Relaxed point defects in In2SiO5 (C2/c)

Each is one defect in a periodic cell, named by the atoms that it adds and removes. Nearby atoms may have rearranged, and its site needn't be the most stable one. Unless it was free, the lattice is the bulk crystal's, which may come from another functional.

O in place of one In atom (In23O61Si12, charge +1), loosely relaxed in r2SCAN:
96
Lattice="-5.2814 0 8.8406 -6.8996 9.8459 0.0288 -6.8996 -9.8459 0.0288" pbc="T T T"
In -7.637 -1.538 0.122
In -7.678 4.914 0.087
In -7.641 -8.255 0.174
O -3.102 -0.549 0.639
O -7.481 -6.14 0.747
O -10.022 -3.817 0.666
O -9.928 2.639 0.864
O -7.619 0.55 1.027
O -7.655 7.123 1.021
O -9.502 -1.359 1.214
O -2.559 1.906 1.214
O -6.501 3.537 1.162
O -6.57 -3.026 1.264
O -13.381 0.221 1.264
O -9.473 5.152 1.267
In -9.622 -5.794 1.369
In -2.822 -2.549 1.373
In -9.67 0.721 1.567
O -5.04 -5.536 1.73
Si -10.392 -2.639 1.726
O -11.97 -2.251 1.73
Si -3.465 0.633 1.697
O -5.041 1.027 1.673
Si -10.37 3.893 1.781
O -11.384 -5.474 2.72
O -4.505 -2.214 2.72
Si -6.051 3.947 2.664
Si -6.072 -2.645 2.77
Si -12.957 0.635 2.792
O -11.384 1.024 2.847
In -6.707 0.697 3.027
In -6.665 -5.863 3.079
In -13.637 -2.544 3.094
O -9.91 -3.032 3.222
O -2.987 0.209 3.191
O -13.913 1.887 3.207
O -6.982 5.171 3.215
O -8.745 -5.878 3.326
O -7.002 -1.409 3.264
O -9.946 3.539 3.317
O -8.772 0.554 3.533
O -8.824 7.122 3.474
O -6.43 2.718 3.662
O -6.364 -3.857 3.796
O -13.33 -0.555 3.83
In -8.86 -8.189 4.396
In -8.834 -1.645 4.394
In -8.826 4.996 4.353
In -10.25 -4.946 4.525
In -10.287 8.163 4.539
In -10.191 1.62 4.632
O -5.824 0.566 5.049
O -10.442 -7.035 5.083
O -12.697 -2.69 5.106
O -12.739 3.848 5.12
O -10.27 -0.573 5.465
O -10.313 5.996 5.456
In -5.53 2.591 5.57
O -8.984 3.059 5.647
O -9.202 -3.509 5.665
O -5.211 -1.877 5.655
O -16.223 -0.181 5.713
O -12.017 1.426 5.676
O -12.148 -5.149 5.763
In -12.361 -0.694 5.817
In -12.405 5.824 5.851
Si -6.129 -0.615 6.127
O -14.546 2.039 6.053
Si -13.054 2.613 6.133
O -7.73 5.624 6.134
Si -13.046 -3.856 6.184
O -7.693 -1.039 6.159
Si -8.798 -3.955 7.19
O -14.07 -0.869 7.191
Si -15.655 -0.594 7.151
O -6.949 2.307 7.176
Si -8.571 2.668 7.167
O -14.099 5.528 7.206
In -9.369 -0.733 7.5
In -9.391 5.836 7.494
O -5.644 -0.19 7.628
O -9.512 1.418 7.633
O -12.586 3.042 7.637
O -10.808 -7.703 7.693
O -9.773 -5.146 7.658
O -12.612 -3.369 7.677
O -16.515 -1.849 7.717
O -11.453 -0.495 7.878
O -16.47 1.992 7.88
O -11.473 6.016 7.888
O -9.087 -2.719 8.235
O -8.924 3.868 8.199
O -16.155 0.526 8.358
In -11.458 1.622 8.731
In -11.401 -4.717 8.822
In -11.502 8.151 8.759

O in place of one In atom (In23O61Si12, charge -1), loosely relaxed in r2SCAN:
96
Lattice="-5.2814 0 8.8406 -6.8996 9.8459 0.0288 -6.8996 -9.8459 0.0288" pbc="T T T"
In -7.606 -8.165 0.105
In -7.621 -1.605 0.151
In -7.507 4.958 0.255
O -10.086 2.715 0.593
O -10.019 -3.844 0.699
O -3.11 -0.616 0.663
O -7.588 -6.016 1.003
O -7.655 0.565 1.042
O -7.66 7.167 1.019
O -6.373 3.372 1.174
O -6.556 -3.062 1.276
In -2.854 -2.619 1.338
O -9.454 -1.389 1.259
O -13.462 0.213 1.253
O -2.517 1.857 1.258
O -9.429 5.121 1.255
In -9.648 -5.83 1.425
In -9.727 0.775 1.451
O -5.017 -5.475 1.672
Si -10.373 -2.647 1.733
O -11.948 -2.24 1.716
Si -3.461 0.597 1.681
O -5.044 0.928 1.75
Si -10.352 3.851 1.751
O -4.489 -2.189 2.723
Si -5.978 3.885 2.679
O -11.278 -5.634 2.794
Si -6.057 -2.648 2.76
Si -12.991 0.548 2.77
O -11.393 0.777 2.809
O -6.848 5.218 2.8
In -6.641 -5.84 3.043
In -13.591 -2.631 3.12
In -6.753 0.746 3.069
O -10.011 3.186 3.139
O -9.934 -3.055 3.248
O -2.949 0.23 3.198
O -6.966 -1.41 3.291
O -13.815 1.875 3.254
O -8.711 -5.978 3.482
O -8.798 0.508 3.506
O -8.894 7.18 3.588
O -6.301 -3.863 3.806
O -13.455 -0.618 3.812
O -6.357 2.733 3.771
O -9.419 5.877 4.117
In -8.791 -8.103 4.306
In -8.86 -1.576 4.339
In -10.258 1.643 4.536
In -10.431 8.463 4.536
In -10.206 -4.968 4.573
O -12.693 -2.717 5.103
O -5.716 0.533 5.058
O -12.677 3.844 5.126
O -10.163 6.273 5.282
O -10.285 -7.131 5.398
O -10.306 -0.598 5.477
O -12.072 -5.137 5.649
O -9.067 -3.507 5.634
O -5.245 -1.904 5.689
O -16.11 -0.154 5.729
O -12.145 1.363 5.653
In -12.382 -0.739 5.832
In -5.486 2.588 5.771
O -9.417 2.975 5.837
In -12.359 5.803 5.85
O -7.719 -0.981 6.144
Si -6.147 -0.61 6.142
O -14.601 2.259 6.141
Si -13.003 -3.898 6.191
Si -13.017 2.637 6.168
O -14.521 -4.312 6.327
O -7.153 2.19 7.119
Si -8.664 -3.924 7.157
O -14.056 -1.05 7.191
Si -15.631 -0.642 7.21
Si -8.742 2.601 7.221
O -13.98 5.571 7.269
In -9.408 -0.751 7.493
In -16.285 2.513 7.483
In -9.266 5.774 7.463
O -9.606 -5.184 7.572
O -12.384 -3.433 7.637
O -5.64 -0.208 7.628
O -16.547 -1.913 7.663
O -12.572 3.033 7.671
O -11.46 -7.117 7.838
O -11.37 5.917 7.797
O -11.48 -0.549 7.899
O -9.552 1.331 7.873
O -9.077 -2.746 8.205
O -15.965 0.534 8.273
O -8.963 3.811 8.289
In -11.433 -4.958 8.735
In -11.475 1.573 8.768
In -11.461 8.184 8.769

O in place of one In atom (In23O61Si12, charge -3), loosely relaxed in r2SCAN:
96
Lattice="-5.2814 0 8.8406 -6.8996 9.8459 0.0288 -6.8996 -9.8459 0.0288" pbc="T T T"
In -7.627 -8.149 0.084
In -7.615 -1.667 0.142
In -7.62 5.013 0.193
O -3.185 -0.523 0.597
O -10.064 -3.791 0.67
O -9.679 2.707 0.917
O -7.631 -5.964 0.963
O -7.609 0.49 1.049
O -7.598 7.237 1.013
O -6.445 -3.018 1.25
O -2.574 1.924 1.198
O -6.518 3.512 1.224
O -13.548 0.256 1.333
O -9.476 5.224 1.316
In -9.694 -5.78 1.434
In -2.783 -2.471 1.414
In -9.737 0.714 1.371
O -9.319 -1.459 1.469
O -5.029 -5.66 1.565
O -11.923 -2.188 1.743
Si -3.471 0.65 1.686
O -5.046 1.06 1.734
Si -10.367 -2.659 1.794
Si -10.33 3.88 1.754
O -11.4 -5.462 2.727
Si -6.05 3.921 2.735
Si -5.993 -2.622 2.752
O -4.43 -2.167 2.792
Si -13.01 0.668 2.806
O -11.431 1.054 2.793
In -6.701 -5.795 2.967
In -13.63 -2.513 3.073
O -2.926 0.167 3.123
In -6.733 0.733 3.077
O -7.002 5.183 3.176
O -10.013 -3.101 3.309
O -6.954 -1.411 3.288
O -13.907 1.929 3.323
O -8.74 -5.855 3.418
O -10.084 3.614 3.353
O -8.809 0.572 3.476
O -8.787 7.136 3.53
O -6.247 -3.873 3.754
O -6.445 2.735 3.772
O -13.313 -0.538 3.854
In -8.916 -8.17 4.331
In -8.855 -1.581 4.298
In -8.84 4.983 4.326
In -10.254 1.62 4.536
In -10.201 -4.984 4.659
In -10.198 8.118 4.746
O -10.476 -7.07 4.957
O -12.74 -2.689 5.116
O -5.774 0.553 5.054
O -12.85 3.844 5.127
O -10.323 -0.57 5.413
O -10.339 5.928 5.426
O -12.16 -5.139 5.617
O -8.966 -3.402 5.574
O -5.286 -1.91 5.629
O -16.101 -0.085 5.647
O -12.063 1.407 5.689
O -9.229 3.076 5.681
In -5.409 2.534 5.804
In -12.403 -0.727 5.874
In -12.385 5.813 5.865
O -7.738 -0.922 6.114
Si -6.146 -0.615 6.121
O -14.565 2.103 6.125
O -7.725 5.537 6.11
Si -13.048 -3.9 6.157
Si -12.989 2.641 6.179
Si -8.691 -3.869 7.117
O -7.211 2.163 7.109
O -16.579 -1.864 7.228
O -14.08 -1.072 7.239
Si -15.609 -0.363 7.215
Si -8.746 2.661 7.175
O -14.014 5.543 7.25
O -9.728 -5.07 7.321
O -15.002 1.365 7.361
In -9.404 -0.717 7.459
In -9.381 5.884 7.468
O -5.657 -0.226 7.619
O -12.569 -3.545 7.668
O -9.699 1.434 7.682
O -12.526 3.084 7.652
O -11.549 -7.154 7.77
O -11.469 -0.579 7.876
O -11.434 6.023 7.93
O -8.985 -2.687 8.201
O -8.998 3.889 8.208
In -11.385 -5.184 8.555
O -16.29 -0.004 8.689
In -11.278 8.329 8.741
In -11.529 1.605 8.8

O in place of one In atom (In23O61Si12, charge -2, atomic moments summing to 0.9 μB), loosely relaxed in r2SCAN:
96
Lattice="-5.2814 0 8.8406 -6.8996 9.8459 0.0288 -6.8996 -9.8459 0.0288" pbc="T T T"
In -7.639 -8.158 0.093
In -7.6 -1.672 0.138
In -7.631 5.008 0.175
O -3.179 -0.529 0.622
O -10.098 -3.822 0.669
O -9.748 2.686 0.809
O -7.636 -5.968 0.989
O -7.61 0.498 1.037
O -7.617 7.215 1.017
O -2.569 1.911 1.247
O -6.563 3.507 1.245
O -6.466 -3.042 1.25
O -9.368 -1.448 1.343
O -13.551 0.261 1.344
O -9.475 5.205 1.281
In -9.702 -5.788 1.443
In -2.807 -2.5 1.394
In -9.739 0.713 1.379
O -5.023 -5.656 1.612
O -11.937 -2.165 1.724
Si -3.48 0.638 1.705
O -5.05 1.06 1.747
Si -10.325 3.856 1.715
Si -10.38 -2.649 1.752
O -11.413 -5.49 2.735
Si -6.021 -2.627 2.745
Si -6.072 3.922 2.746
O -4.453 -2.191 2.771
Si -13.017 0.673 2.821
O -11.441 1.071 2.795
In -6.71 -5.786 2.968
In -13.636 -2.51 3.079
In -6.745 0.741 3.076
O -2.97 0.156 3.167
O -6.996 5.199 3.194
O -9.998 -3.071 3.267
O -6.969 -1.402 3.266
O -9.978 3.568 3.295
O -8.75 -5.862 3.435
O -8.821 0.548 3.448
O -13.928 1.918 3.368
O -8.797 7.153 3.51
O -6.304 -3.846 3.776
O -6.461 2.741 3.791
O -13.308 -0.543 3.863
In -8.942 -8.156 4.315
In -8.844 -1.607 4.322
In -8.848 4.997 4.319
In -10.23 1.626 4.513
In -10.235 -4.975 4.626
In -10.227 8.159 4.661
O -10.442 -7.058 5.047
O -5.78 0.566 5.048
O -12.758 -2.689 5.124
O -12.775 3.882 5.087
O -10.295 -0.554 5.418
O -10.333 5.974 5.416
O -12.16 -5.134 5.63
O -9.059 -3.422 5.601
O -5.237 -1.87 5.637
O -16.13 -0.075 5.713
O -12.065 1.413 5.656
O -9.277 3.082 5.706
In -5.422 2.539 5.811
In -12.362 -0.739 5.856
In -12.386 5.864 5.858
O -7.715 -0.963 6.118
Si -6.137 -0.597 6.12
O -7.738 5.524 6.115
Si -13.061 -3.902 6.166
O -14.505 2.205 6.222
Si -12.851 2.716 6.158
Si -8.708 -3.886 7.134
O -7.239 2.127 7.111
O -14.102 -1.053 7.221
Si -15.669 -0.509 7.231
O -14.498 1.253 7.225
Si -8.765 2.638 7.184
O -14.024 5.531 7.208
O -9.692 -5.096 7.443
O -16.585 -1.91 7.382
In -9.393 -0.717 7.466
In -9.407 5.823 7.474
O -5.653 -0.209 7.622
O -12.409 3.144 7.628
O -12.596 -3.536 7.676
O -9.713 1.408 7.697
O -11.58 -7.137 7.781
O -11.48 -0.598 7.853
O -11.459 6.027 7.917
O -8.958 -2.671 8.193
O -9.021 3.851 8.232
In -11.395 -5.175 8.584
O -16.252 0.212 8.574
In -11.524 1.619 8.82
In -11.372 8.291 8.758

Si in place of one O atom (In24O59Si13, charge +2), loosely relaxed in r2SCAN:
96
Lattice="-5.2814 0 8.8406 -6.8996 9.8459 0.0288 -6.8996 -9.8459 0.0288" pbc="T T T"
In -7.601 4.934 0.114
In -7.656 -1.429 0.159
In -1.117 0.66 0.4
O -7.552 -5.798 0.496
O -9.886 -3.843 0.635
O -2.958 -0.485 0.732
O -10.239 2.696 0.685
O -7.731 0.651 0.983
O -7.629 7.013 0.97
O -9.511 -1.366 1.249
O -6.409 3.513 1.156
O -9.473 5.112 1.235
O -6.577 -2.88 1.283
In -9.679 -5.802 1.38
In -2.764 -2.603 1.413
In -9.809 0.75 1.411
O -13.401 -0.286 1.508
O -2.79 1.975 1.455
O -5.103 -5.425 1.708
Si -10.304 -2.708 1.723
O -11.908 -2.489 1.738
O -5.188 0.807 1.662
Si -10.439 3.904 1.737
Si -3.604 0.636 1.823
O -4.456 -2.225 2.7
Si -6.01 3.943 2.662
O -11.339 -5.51 2.78
Si -6.036 -2.591 2.805
O -11.431 0.995 2.814
Si -12.976 0.532 2.861
In -6.844 0.725 3.028
In -6.637 -5.851 3.125
In -13.586 -2.519 3.077
O -13.936 1.845 3.093
O -9.797 -3.084 3.218
O -9.988 3.495 3.246
O -6.967 5.151 3.177
O -8.697 -5.915 3.327
O -6.976 -1.369 3.314
O -3.123 0.199 3.302
O -8.755 7.135 3.432
O -8.874 0.543 3.462
O -6.368 2.693 3.651
O -6.342 -3.842 3.784
O -13.374 -0.527 4.017
In -8.789 -8.215 4.335
In -8.788 4.948 4.287
In -8.855 -1.592 4.359
In -10.165 -4.903 4.501
In -10.263 1.615 4.587
In -10.19 8.142 4.56
O -12.589 -2.713 5.015
O -5.927 0.577 5.146
O -12.714 3.835 5.127
O -10.227 -7.083 5.365
O -10.223 5.981 5.393
O -5.184 -1.916 5.497
O -10.272 -0.548 5.476
In -5.391 2.572 5.494
O -9.042 3.036 5.611
O -12.006 -5.146 5.678
O -9.18 -3.465 5.688
O -16.078 -0.201 5.69
O -12.091 1.421 5.708
In -12.299 5.811 5.82
In -12.337 -0.738 5.877
Si -12.931 -3.866 6.103
Si -6.114 -0.728 6.095
O -7.607 5.565 6.074
O -7.689 -1.133 6.173
O -14.647 2.256 6.169
Si -13.068 2.641 6.18
Si -8.588 2.727 7.129
O -6.899 2.721 7.104
Si -8.682 -3.888 7.172
O -14.015 -0.907 7.216
Si -15.61 -0.59 7.19
O -14.006 5.602 7.201
In -9.264 5.823 7.416
In -9.598 -7.313 7.491
In -9.366 -0.732 7.468
O -12.46 -3.284 7.56
O -16.441 -1.926 7.634
O -5.591 -0.525 7.622
O -9.621 -5.155 7.651
O -9.345 1.392 7.665
O -12.592 3.07 7.673
O -11.369 5.911 7.83
O -11.401 -0.443 7.927
O -16.059 0.56 8.249
O -9.004 3.869 8.189
Si -12.519 -7.076 8.343
O -9.133 -2.735 8.283
In -11.457 1.627 8.732
In -11.351 7.914 8.742
In -11.221 -4.39 8.819

Si in place of one O atom (In24O59Si13, charge +4), loosely relaxed in r2SCAN:
96
Lattice="-5.2814 0 8.8406 -6.8996 9.8459 0.0288 -6.8996 -9.8459 0.0288" pbc="T T T"
In -7.642 -8.154 0.11
In -7.632 5.541 0.263
O -9.944 -3.84 0.625
O -3.282 -0.559 0.625
Si -8.275 2.762 0.617
O -7.592 -6.08 1.01
O -7.882 1.217 0.998
O -7.671 7.451 1.095
O -6.46 -3.275 1.246
O -9.328 -1.479 1.241
O -2.606 1.858 1.236
O -6.969 3.655 1.23
In -9.711 -5.853 1.346
O -13.302 0.348 1.261
O -9.48 5.31 1.308
In -2.898 -2.43 1.486
In -9.88 0.471 1.577
O -5.204 1.03 1.599
O -11.799 3.951 1.634
Si -10.35 -2.701 1.716
O -11.893 -2.19 1.742
Si -3.599 0.638 1.669
Si -10.191 3.917 1.737
O -4.615 4.302 2.534
Si -6.064 -2.71 2.729
Si -6.178 3.967 2.728
O -4.523 -2.23 2.805
Si -12.943 0.706 2.801
O -11.362 1.138 2.88
In -6.719 -5.83 3.043
In -13.641 -2.452 3.139
O -7.041 -1.451 3.096
In -6.733 0.687 3.109
O -9.909 -3.117 3.224
O -3.17 0.225 3.193
O -9.703 3.468 3.204
O -7.026 5.267 3.193
O -13.864 1.93 3.32
O -8.838 -5.987 3.369
O -8.819 0.452 3.462
O -8.822 7.212 3.526
O -6.515 2.723 3.695
O -6.356 -3.902 3.808
O -13.249 -0.498 3.843
In -8.913 -8.121 4.162
In -10.297 -4.967 4.448
In -8.828 -1.701 4.365
In -8.863 5.033 4.366
In -10.259 8.241 4.632
In -10.181 1.55 4.671
O -12.721 -2.705 5.118
O -5.905 0.582 5.079
O -10.396 -7.127 5.25
O -12.65 3.819 5.253
O -12.167 -5.189 5.463
O -10.291 -0.597 5.468
O -10.278 6.049 5.499
O -9.194 -3.605 5.685
O -5.195 -1.842 5.667
In -5.568 2.572 5.733
O -9.238 3.1 5.679
In -12.365 -0.765 5.834
O -16.132 -0.081 5.794
In -12.339 5.859 5.844
O -12.055 1.39 6.024
O -14.68 2.235 6.025
Si -13.03 -3.968 6.086
O -7.699 -1.13 6.115
Si -6.154 -0.621 6.145
O -7.708 5.512 6.147
Si -13.132 2.62 6.203
In -9.527 -7.393 7.178
Si -8.676 -3.995 7.179
O -14.005 -1.027 7.212
O -7.152 2.363 7.174
Si -8.738 2.687 7.169
O -13.967 5.548 7.225
Si -15.554 -0.527 7.251
In -9.344 -0.89 7.465
In -9.37 5.88 7.499
O -12.466 -3.695 7.593
O -5.72 -0.156 7.643
O -9.549 1.305 7.553
O -9.472 -5.331 7.71
O -11.484 -7.151 7.771
O -16.462 -1.757 7.797
O -12.951 2.86 7.886
O -11.409 6.192 7.936
O -11.477 -0.793 7.997
O -9.031 -2.819 8.248
O -9.173 3.832 8.239
O -15.752 0.74 8.338
In -11.39 1.216 8.471
In -11.366 -5.129 8.752
In -12.948 -2.066 8.849
In -11.406 8.354 8.789

Si in place of one O atom (In24O59Si13, charge +6), loosely relaxed in r2SCAN:
96
Lattice="-5.2814 0 8.8406 -6.8996 9.8459 0.0288 -6.8996 -9.8459 0.0288" pbc="T T T"
In -5.915 -4.436 0.072
In -1.237 0.868 0.123
O -7.791 -5.617 0.163
In -7.612 -1.462 0.154
In -7.629 4.946 0.18
O -2.985 -0.464 0.637
O -10.212 -3.966 0.709
O -9.995 2.695 0.682
O -7.704 0.574 1.024
O -7.646 7.071 1.011
O -9.494 -1.467 1.162
O -2.624 1.958 1.225
O -6.353 3.601 1.209
O -6.597 -2.94 1.345
O -13.5 0.052 1.274
O -9.51 5.141 1.343
In -2.788 -2.55 1.426
In -9.785 0.662 1.396
In -9.646 -5.802 1.503
O -5.159 -5.652 1.616
Si -10.385 -2.7 1.736
Si -3.555 0.664 1.739
O -5.122 0.973 1.681
Si -10.441 3.852 1.716
O -11.948 -2.268 1.787
O -4.467 -2.184 2.732
O -11.437 0.982 2.698
Si -6.035 -2.622 2.849
Si -12.991 0.541 2.753
Si -6.029 3.909 2.76
O -11.325 -5.627 2.997
In -6.84 0.67 3.014
In -13.619 -2.598 3.088
In -6.488 -5.918 3.247
O -9.799 -3.13 3.196
O -3.056 0.287 3.224
O -13.886 1.847 3.168
O -10.102 3.447 3.249
O -8.605 -5.986 3.329
O -6.98 5.106 3.344
O -6.963 -1.421 3.409
O -8.887 0.461 3.434
O -8.796 7.106 3.469
O -6.429 2.651 3.715
O -6.26 -3.9 3.825
O -13.314 -0.614 3.86
In -8.945 4.948 4.147
In -8.747 -8.23 4.34
In -8.868 -1.608 4.348
In -9.98 -4.913 4.485
In -10.308 1.539 4.481
In -10.212 8.189 4.559
O -12.537 -2.919 4.999
O -5.849 0.485 5.016
O -12.449 3.833 5.164
In -5.275 2.395 5.414
O -10.179 -7.019 5.526
O -10.308 -0.634 5.462
O -9.073 2.953 5.522
O -10.125 5.956 5.497
O -5.152 -1.936 5.618
O -9.222 -3.501 5.748
O -16.057 -0.168 5.656
O -12.052 1.362 5.68
In -12.361 -0.765 5.826
In -12.283 5.818 5.882
O -14.496 2.351 6.032
Si -6.141 -0.729 6.055
O -7.709 -1.108 6.199
Si -12.899 2.647 6.174
Si -12.791 -3.794 6.291
O -12.373 -5.451 6.431
O -14.331 -4.302 6.709
Si -8.682 2.509 6.988
O -14.032 -1.064 7.141
O -6.933 2.413 7.071
Si -8.699 -3.948 7.225
Si -15.598 -0.599 7.157
O -14.037 5.489 7.225
Si -13.749 -5.729 7.54
In -9.46 -0.836 7.458
O -5.596 -0.268 7.544
In -15.933 2.615 7.509
In -9.427 5.914 7.509
O -12.116 -3.104 7.574
O -9.637 -5.234 7.695
O -16.546 -1.83 7.652
O -9.472 1.35 7.698
O -12.563 3.039 7.708
O -11.449 -0.417 7.914
O -11.459 5.979 7.891
O -8.561 3.849 7.96
O -15.924 0.629 8.18
O -9.142 -2.802 8.329
In -11.498 1.596 8.775
In -11.437 8.075 8.778

Si in place of one O atom (In24O59Si13, charge -2), loosely relaxed in r2SCAN:
96
Lattice="-5.2814 0 8.8406 -6.8996 9.8459 0.0288 -6.8996 -9.8459 0.0288" pbc="T T T"
In -7.572 -1.64 0.095
In -7.572 4.861 0.123
In -7.574 -8.145 0.176
Si -9.319 3.097 0.504
O -3.055 -0.516 0.628
O -10.111 -3.849 0.651
O -7.753 -5.94 0.956
O -7.658 7.023 1.011
O -7.422 0.336 1.052
O -6.404 -3.051 1.202
O -9.443 -1.405 1.207
O -2.544 1.925 1.215
O -6.166 3.454 1.173
O -13.478 0.156 1.267
In -9.785 -5.811 1.421
In -9.571 0.755 1.38
In -2.777 -2.442 1.452
O -5.281 -5.821 1.626
Si -10.381 -2.643 1.7
O -11.963 -2.249 1.718
Si -3.406 0.641 1.712
O -4.972 1.013 1.736
Si -10.599 4.022 2.013
O -10.085 5.537 2.245
Si -5.987 -2.622 2.721
Si -12.926 0.59 2.744
O -11.338 0.895 2.712
Si -5.999 3.875 2.727
O -4.507 -1.951 2.761
O -11.364 -5.433 2.871
In -6.811 -5.827 3.054
In -13.597 -2.583 3.088
In -6.631 0.655 3.072
O -7.043 5.085 3.12
O -9.902 -3.06 3.192
O -2.9 0.24 3.196
O -13.863 1.865 3.169
O -7.003 -1.47 3.252
O -8.831 -6.003 3.494
O -8.707 0.539 3.466
O -10.32 3.47 3.528
O -8.704 7.302 3.561
O -6.203 -3.876 3.714
O -13.286 -0.586 3.812
O -6.304 2.668 3.767
In -8.943 5.039 4.206
In -8.842 -1.581 4.292
In -8.776 -8.187 4.356
In -10.186 1.563 4.52
In -10.235 -4.943 4.646
In -10.258 8.191 4.606
O -12.645 -2.747 5.078
O -5.7 0.529 5.071
O -12.842 3.852 5.093
O -10.266 -0.57 5.402
O -10.308 6.017 5.426
O -10.233 -7.119 5.461
O -12.067 1.357 5.467
O -9.144 -3.381 5.603
O -9.034 3.009 5.621
O -12.151 -5.189 5.668
O -5.225 -1.92 5.66
O -16.141 -0.194 5.733
In -12.352 -0.739 5.795
In -5.424 2.521 5.812
In -12.369 5.793 5.82
O -7.741 5.564 6.024
Si -13.067 -3.92 6.124
O -7.686 -0.975 6.107
Si -6.104 -0.637 6.135
O -14.495 2.05 6.106
Si -12.959 2.57 6.068
Si -8.716 -3.819 7.12
Si -8.644 2.621 7.135
O -14.063 5.578 7.115
O -14.051 -0.985 7.187
Si -15.646 -0.612 7.228
O -7.083 2.159 7.17
In -9.379 5.796 7.431
O -9.813 -4.973 7.454
In -9.341 -0.722 7.451
In -16.23 2.609 7.503
O -12.28 2.964 7.484
O -12.657 -3.507 7.645
O -5.625 -0.241 7.63
O -9.581 1.384 7.648
O -16.525 -1.931 7.652
O -11.422 -0.611 7.786
O -11.453 -7.109 7.867
O -11.455 5.961 7.881
O -8.951 -2.667 8.236
O -8.951 3.842 8.158
O -16.077 0.516 8.295
In -11.53 -4.98 8.715
In -11.488 8.124 8.745
In -11.415 1.565 8.785

Si in place of one O atom (In24O59Si13, charge +3, atomic moments summing to 0.6 μB), loosely relaxed in r2SCAN:
96
Lattice="-5.2814 0 8.8406 -6.8996 9.8459 0.0288 -6.8996 -9.8459 0.0288" pbc="T T T"
In -7.676 -1.447 0.141
In -7.591 4.955 0.122
In -1.128 0.643 0.378
O -7.599 -5.776 0.537
O -9.929 -3.849 0.644
O -2.974 -0.505 0.693
O -10.176 2.701 0.69
O -7.719 0.627 0.987
O -7.637 7.066 0.969
O -9.521 -1.372 1.246
O -6.43 3.516 1.16
O -9.47 5.124 1.225
O -6.58 -2.869 1.295
O -2.69 1.926 1.316
In -9.719 -5.806 1.393
In -2.771 -2.606 1.427
O -13.354 -0.194 1.431
In -9.795 0.738 1.423
O -5.095 -5.445 1.695
Si -10.324 -2.704 1.729
O -11.925 -2.46 1.747
O -5.161 0.887 1.664
Si -10.419 3.909 1.742
Si -3.588 0.637 1.776
O -4.46 -2.211 2.712
Si -6.034 3.927 2.671
O -11.347 -5.576 2.81
Si -6.041 -2.583 2.816
Si -12.954 0.558 2.831
O -11.415 1.034 2.802
In -6.841 0.721 3.019
In -6.647 -5.845 3.119
In -13.592 -2.527 3.089
O -13.935 1.853 3.07
O -9.809 -3.103 3.218
O -9.96 3.502 3.245
O -6.964 5.155 3.181
O -3.095 0.235 3.257
O -8.732 -5.975 3.355
O -6.964 -1.365 3.355
O -8.762 7.137 3.44
O -8.869 0.527 3.455
O -6.407 2.693 3.675
O -6.35 -3.844 3.784
O -13.342 -0.53 3.966
In -8.795 -8.201 4.322
In -8.785 4.953 4.307
In -8.856 -1.606 4.357
In -10.186 -4.91 4.518
In -10.242 1.611 4.575
In -10.196 8.145 4.568
O -12.606 -2.732 5.033
O -5.954 0.589 5.147
O -12.654 3.845 5.094
O -10.22 5.996 5.407
O -10.234 -7.138 5.489
O -5.184 -1.895 5.534
O -10.274 -0.572 5.466
In -5.409 2.556 5.503
O -9.042 3.028 5.625
O -12.019 -5.172 5.708
O -9.192 -3.484 5.694
O -16.072 -0.189 5.667
O -12.055 1.411 5.694
In -12.297 5.822 5.822
In -12.34 -0.746 5.856
Si -12.942 -3.88 6.128
Si -6.141 -0.714 6.097
O -14.575 2.263 6.104
Si -12.995 2.655 6.148
O -7.612 5.535 6.108
O -7.703 -1.151 6.201
Si -8.691 -3.914 7.172
O -14.018 -0.913 7.192
Si -15.609 -0.588 7.168
O -6.952 2.635 7.185
Si -8.653 2.717 7.157
O -14.015 5.586 7.202
In -9.283 5.828 7.43
In -9.402 -0.761 7.458
In -16.207 2.556 7.494
O -9.622 -5.201 7.64
O -12.46 -3.302 7.584
O -16.455 -1.906 7.626
O -5.61 -0.451 7.624
O -9.41 1.378 7.669
O -12.578 3.078 7.656
O -11.386 5.947 7.836
O -11.423 -0.464 7.922
O -16.031 0.584 8.222
O -9.055 3.864 8.211
Si -12.574 -6.986 8.35
O -9.193 -2.79 8.298
In -11.472 1.619 8.722
In -11.35 7.942 8.736
In -11.175 -4.346 8.843
